Trigonal Sc2Pd3Sn2 from first principles

The starting structure is a guess, made by putting other elements into another crystal's structure, and relaxing or resizing it with learned potentials.

Method
The geometry is from r2SCAN (our DFT code, 500 eV cutoff) under symmetry constraints. Single-point runs followed with the hybrid HSE06 (our DFT code). Values from PBEsol (our DFT code) follow a separate relaxation.

Computing times, on virtual CPUs of a shared AMD EPYC server
Method | k-points | One run
r2SCAN (our DFT code) | 10×10×10 | 2.2 min on 1 CPU
r2SCAN (VASP) | 10×10×10 | not given
PBEsol (our DFT code) | 10×10×10 | 88 s on 1 CPU
r2SCAN+SOC (our DFT code) | 10×10×10 | 2.7 min on 2 CPUs
HSE06 (our DFT code) | 10×10×10 | 86 s on 16 CPUs
HISS (our DFT code) | 10×10×10 | 82 s on 16 CPUs
One run is the wall time to compute the 7-atom cell from scratch, at fixed geometry with those k-points, plus any analysis of its bands, orbitals and charges, which differs between methods.

HSE06 tends to make a metal's bands too wide and its moments too large, so a GGA is often nearer to measurement. The density of states is a broadened average over interpolated bands, and can be 20% or more from the value at the Fermi level itself.

Structure
The crystal is trigonal (R3m). Its primitive cell in JSON:
{"lattice_angstrom": [[2.2835, 3.9551, 0.0], [-2.2835, 3.9551, 0.0], [0.0, -2.6368, 7.4334]], "species": ["Sc", "Sc", "Pd", "Pd", "Pd", "Sn", "Sn"], "fractional": [[0.0003, 0.0003, 0.0009], [0.5091, 0.5091, 0.5272], [0.8787, 0.8787, 0.636], [0.3798, 0.3798, 0.1394], [0.128, 0.128, 0.3839], [0.7516, 0.7516, 0.2548], [0.256, 0.256, 0.768]]}

Properties
Formation energy (eV/atom): r2SCAN gives −0.900, PBEsol gives −0.896
Volume per atom (Å³): r2SCAN gives 19.18, PBEsol gives 18.75
Bulk modulus (GPa): PBEsol gives 121
Density of states at E_F (states/eV per atom): r2SCAN gives 0.64, HSE06 gives 0.52, PBEsol gives 0.67
Shear modulus (GPa): PBEsol gives 36
Debye temperature from elasticity (K): PBEsol gives 263

It has no band gap in r2SCAN, and the states at the Fermi level are mainly Sc d and Pd d. It has none in HSE06 or HISS either. The machine-learned potential PET-OMat-S disagrees on the shear modulus, giving 20 GPa.

Stability
At 0 K, PBEsol finds no imaginary vibration at the zone centre.